Relaxed crystal structures

LiMo10N12 (P-31m), relaxed in r2SCAN:
{"group": "P-31m", "cell": {"a": 4.916, "c": 11.064}, "sites": [["Li", "1a", 0, 0, 0], ["Mo", "2c", "1/3", "2/3", 0], ["Mo", "2d", "1/3", "2/3", 0.5], ["Mo", "6k", 0.6722, 0, 0.2512], ["N", "6k", 0.335, 0, 0.1319], ["N", "6k", 0.3377, 0, 0.3683]]}

KMo6N9 (P-62m), relaxed in r2SCAN:
{"group": "P-62m", "cell": {"a": 4.988, "c": 9.708}, "sites": [["K", "1a", 0, 0, 0], ["Mo", "6i", 0.6665, 0, 0.3522], ["N", "6i", 0.3333, 0, 0.234], ["N", "3g", 0.3332, 0, 0.5]]}

Mo2N3 (P63/mcm), relaxed in r2SCAN:
{"group": "P6_3/mcm", "cell": {"a": 4.928, "c": 10.471}, "sites": [["Mo", "2b", 0, 0, 0], ["Mo", "2a", 0, 0, 0.25], ["Mo", "4c", "1/3", "2/3", 0.25], ["N", "12k", 0.322, 0, 0.1268]]}

Mo2N3 (Cm), relaxed in r2SCAN:
{"group": "Cm", "cell": {"a": 4.991, "b": 8.589, "c": 5.315, "beta": 108.45}, "sites": [["Mo", "2a", 0, 0, 0], ["Mo", "2a", 0.1849, 0, 0.5384], ["Mo", "4b", 0.0133, 0.3317, 0.0215], ["N", "2a", 0.5835, 0, 0.7654], ["N", "2a", 0.7722, 0, 0.2653], ["N", "4b", 0.0978, 0.1663, 0.7628], ["N", "4b", 0.2534, 0.1587, 0.263]]}

TaMo7N12 (Cm), relaxed in r2SCAN:
{"group": "Cm", "cell": {"a": 4.998, "b": 8.604, "c": 10.775, "beta": 108.23}, "sites": [["Mo", "2a", 0, 0, 0], ["Mo", "4b", 0.0165, 0.3312, 0.0119], ["N", "2a", 0.7722, 0, 0.1304], ["N", "4b", 0.2526, 0.1588, 0.1292], ["Ta", "2a", 0.1899, 0, 0.2741], ["N", "2a", 0.5919, 0, 0.3942], ["N", "4b", 0.1086, 0.1652, 0.3927], ["Mo", "2a", 0.007, 0, 0.5097], ["Mo", "4b", 0.0231, 0.3309, 0.5206], ["N", "2a", 0.7784, 0, 0.639], ["N", "4b", 0.2585, 0.1579, 0.6374], ["Mo", "2a", 0.1892, 0, 0.7754], ["N", "2a", 0.5866, 0, 0.8856], ["N", "4b", 0.1016, 0.1666, 0.8844]]}

HfMo7N12 (Cm), relaxed in r2SCAN:
{"group": "Cm", "cell": {"a": 5.01, "b": 8.628, "c": 10.974, "beta": 107.97}, "sites": [["Mo", "2a", 0, 0, 0], ["Mo", "4b", 0.0179, 0.3308, 0.0113], ["N", "2a", 0.767, 0, 0.1254], ["N", "4b", 0.2514, 0.1599, 0.124], ["Hf", "2a", 0.194, 0, 0.277], ["N", "2a", 0.603, 0, 0.4082], ["N", "4b", 0.1198, 0.1653, 0.4069], ["Mo", "2a", 0.0133, 0, 0.5181], ["Mo", "4b", 0.0314, 0.3304, 0.5303], ["N", "2a", 0.7844, 0, 0.6456], ["N", "4b", 0.2626, 0.1568, 0.6436], ["Mo", "2a", 0.1917, 0, 0.78], ["N", "2a", 0.5883, 0, 0.8873], ["N", "4b", 0.1041, 0.166, 0.8862]]}

Na2Mo7N12 (Cm), relaxed in r2SCAN:
{"group": "Cm", "cell": {"a": 5.015, "b": 8.745, "c": 11.447, "beta": 106.08}, "sites": [["Mo", "2a", 0, 0, 0], ["Mo", "4b", 0.0069, 0.3291, -0.0054], ["N", "2a", 0.7328, 0, 0.1022], ["N", "4b", 0.2432, 0.1667, 0.1031], ["Na", "4b", 0.1802, 0.3335, 0.2702], ["N", "2a", 0.6228, 0, 0.433], ["N", "4b", 0.1248, 0.1738, 0.4333], ["Mo", "2a", 0.0349, 0, 0.5252], ["Mo", "4b", 0.0427, 0.3358, 0.5436], ["N", "2a", 0.8039, 0, 0.652], ["N", "4b", 0.2753, 0.1554, 0.6524], ["Mo", "2a", 0.2015, 0, 0.7807], ["N", "2a", 0.5903, 0, 0.8803], ["N", "4b", 0.0995, 0.1619, 0.8806]]}

HfMo7N12 (Cm), relaxed in PBEsol:
{"group": "Cm", "cell": {"a": 4.984, "b": 8.585, "c": 10.907, "beta": 107.91}, "sites": [["Mo", "2a", 0, 0, 0], ["Mo", "4b", 0.0157, 0.3312, 0.0107], ["N", "2a", 0.7649, 0, 0.1251], ["N", "4b", 0.2503, 0.1603, 0.1241], ["Hf", "2a", 0.1927, 0, 0.2777], ["N", "2a", 0.603, 0, 0.4078], ["N", "4b", 0.1171, 0.1665, 0.4067], ["Mo", "2a", 0.0129, 0, 0.5184], ["Mo", "4b", 0.029, 0.331, 0.5303], ["N", "2a", 0.7828, 0, 0.6458], ["N", "4b", 0.2616, 0.1575, 0.6442], ["Mo", "2a", 0.1912, 0, 0.7804], ["N", "2a", 0.5895, 0, 0.8866], ["N", "4b", 0.1014, 0.1676, 0.886]]}

TiMo7N12 (Cm), relaxed in PBEsol:
{"group": "Cm", "cell": {"a": 4.98, "b": 8.576, "c": 10.617, "beta": 108.41}, "sites": [["Mo", "2a", 0, 0, 0], ["Mo", "4b", 0.0154, 0.3313, 0.0106], ["N", "2a", 0.7679, 0, 0.1273], ["N", "4b", 0.2509, 0.1594, 0.1263], ["Ti", "2a", 0.191, 0, 0.2741], ["N", "2a", 0.587, 0, 0.3891], ["N", "4b", 0.1072, 0.1643, 0.388], ["Mo", "2a", 0.0021, 0, 0.503], ["Mo", "4b", 0.0194, 0.3308, 0.5151], ["N", "2a", 0.7744, 0, 0.6346], ["N", "4b", 0.2546, 0.1574, 0.6327], ["Mo", "2a", 0.1863, 0, 0.7733], ["N", "2a", 0.5867, 0, 0.8822], ["N", "4b", 0.0981, 0.1675, 0.8815]]}

TaMo2N4 (Pmma), relaxed in r2SCAN:
{"group": "Pmma", "cell": {"a": 11.004, "b": 2.86, "c": 4.932}, "sites": [["Ta", "2a", 0, 0, 0], ["Mo", "2e", 0.25, 0, -0.025], ["Mo", "2f", 0.25, 0.5, 0.4696], ["N", "4i", 0.1338, 0, 0.2997], ["N", "4j", 0.1278, 0.5, 0.8139]]}

TaMo5N9 (Cm), relaxed in r2SCAN:
{"group": "Cm", "cell": {"a": 5.002, "b": 8.609, "c": 15.428, "beta": 90.22}, "sites": [["Mo", "2a", 0, 0, 0], ["Mo", "4b", 0.0088, 0.3311, 0.0079], ["N", "2a", 0.6852, 0, 0.0861], ["N", "4b", 0.1667, 0.1588, 0.0853], ["Ta", "2a", 0.0077, 0, 0.1827], ["N", "2a", 0.3297, 0, 0.2612], ["N", "4b", 0.8479, 0.1652, 0.2603], ["Mo", "2a", 0.6665, 0, 0.3372], ["Mo", "4b", 0.6774, 0.3304, 0.3454], ["N", "2a", 0.3526, 0, 0.4233], ["N", "4b", 0.8341, 0.1579, 0.4223], ["Ta", "2a", 0.6735, 0, 0.518], ["N", "2a", 0.9957, 0, 0.5984], ["N", "4b", 0.5137, 0.1652, 0.5974], ["Mo", "2a", 0.3339, 0, 0.6747], ["Mo", "4b", 0.3427, 0.3309, 0.6822], ["N", "2a", 0.0194, 0, 0.7604], ["N", "4b", 0.5001, 0.1577, 0.7594], ["Mo", "2a", 0.3389, 0, 0.8512], ["N", "2a", 0.663, 0, 0.924], ["N", "4b", 0.1788, 0.1665, 0.9232]]}

TaMo5N9 (Cm), relaxed in r2SCAN:
{"group": "Cm", "cell": {"a": 15.006, "b": 8.609, "c": 5.414, "beta": 108.2}, "sites": [["Mo", "2a", 0, 0, 0], ["Mo", "2a", 0.3326, 0, -0.0076], ["Mo", "2a", 0.6655, 0, -0.0068], ["Mo", "4b", 0.0049, 0.3313, 0.019], ["Mo", "4b", 0.339, 0.3302, 0.0215], ["Mo", "4b", 0.6716, 0.3308, 0.0154], ["Mo", "2a", 0.0621, 0, 0.5423], ["Ta", "2a", 0.394, 0, 0.5318], ["Ta", "2a", 0.7286, 0, 0.5329], ["N", "2a", 0.2555, 0, 0.2485], ["N", "2a", 0.5896, 0, 0.2518], ["N", "2a", 0.9248, 0, 0.2588], ["N", "4b", 0.0837, 0.1574, 0.2527], ["N", "4b", 0.4168, 0.1583, 0.2492], ["N", "4b", 0.7495, 0.1589, 0.2486], ["N", "2a", 0.194, 0, 0.7595], ["N", "2a", 0.5281, 0, 0.7672], ["N", "2a", 0.8625, 0, 0.7736], ["N", "4b", 0.0331, 0.1645, 0.7618], ["N", "4b", 0.3671, 0.1667, 0.7649], ["N", "4b", 0.7008, 0.1656, 0.7654]]}

TaMo5N9 (Cm), relaxed in r2SCAN:
{"group": "Cm", "cell": {"a": 4.986, "b": 8.584, "c": 15.698, "beta": 96.14}, "sites": [["Mo", "2a", 0, 0, 0], ["Mo", "4b", 0.0111, 0.3314, 0.0088], ["N", "2a", 0.7177, 0, 0.0864], ["N", "4b", 0.192, 0.1568, 0.0851], ["Ta", "2a", 0.0658, 0, 0.1807], ["N", "2a", 0.783, 0, 0.2653], ["N", "4b", 0.2509, 0.1616, 0.2637], ["Mo", "2a", 0.4625, 0, 0.3385], ["Mo", "4b", 0.4569, 0.3309, 0.3477], ["N", "2a", 0.8032, 0, 0.4249], ["N", "4b", 0.328, 0.1557, 0.4236], ["Ta", "2a", 0.52, 0, 0.5177], ["N", "2a", 0.8616, 0, 0.6038], ["N", "4b", 0.3909, 0.1613, 0.6023], ["Mo", "2a", 0.2319, 0, 0.6781], ["Mo", "4b", 0.2419, 0.3311, 0.6855], ["N", "2a", 0.944, 0, 0.7638], ["N", "4b", 0.4249, 0.1576, 0.7625], ["Mo", "2a", 0.2899, 0, 0.8518], ["N", "2a", 0.6378, 0, 0.9257], ["N", "4b", 0.1548, 0.1668, 0.9247]]}
